Relaxed surfaces of MgPd2Ca2 (Immm)

Miller indices refer to the conventional cell with roughly a = 4.5 Å, b = 5.8 Å, c = 8.5 Å. A slab's termination, or an adsorbate's site, needn't be the most stable one. Unless it was free, the lattice is the bulk crystal's, which may come from another functional.

A (112) slab (12 Ca, 6 Mg and 12 Pd atoms), relaxed in r2SCAN:
30
Lattice="5.7557 0 0 -1.4215 7.1766 0 0 0 30.0127" pbc="T T F"
Ca 1.782 0.613 7.866
Pd 3.186 3.164 7.915
Mg 3.24 5.776 8.058
Ca 0.333 3.908 8.432
Pd 4.687 1.112 8.866
Pd -0.863 6.148 10.147
Ca 3.37 3.43 10.674
Mg 0.526 1.553 10.898
Ca 1.974 6.849 11.129
Pd 0.493 4.146 11.543
Pd 2.112 1.87 13.001
Ca -0.767 6.319 13.338
Mg 2.109 4.463 13.649
Ca 5.009 2.594 13.917
Pd 2.122 7.045 14.28
Pd 3.736 4.78 15.733
Ca 2.27 2.055 16.096
Mg 5.171 0.186 16.364
Ca 0.869 5.506 16.675
Pd 5.168 2.778 17.011
Pd 1.031 0.503 18.469
Ca 3.884 4.976 18.883
Mg 0.998 3.096 19.115
Ca 3.91 1.218 19.339
Pd 0.965 5.677 19.865
Pd 2.592 3.537 21.146
Ca 1.191 0.741 21.581
Mg 2.618 6.049 21.955
Pd 4.094 1.485 22.098
Ca -0.258 4.035 22.147
